Relaxed crystal structures

VH (Fm-3m), relaxed in r2SCAN:
{"group": "Fm-3m", "cell": {"a": 3.922}, "sites": [["V", "4a", 0, 0, 0], ["H", "4b", 0.5, 0.5, 0.5]]}

YBi (Fm-3m), relaxed in PBEsol:
{"group": "Fm-3m", "cell": {"a": 6.238}, "sites": [["Y", "4a", 0, 0, 0], ["Bi", "4b", 0.5, 0.5, 0.5]]}
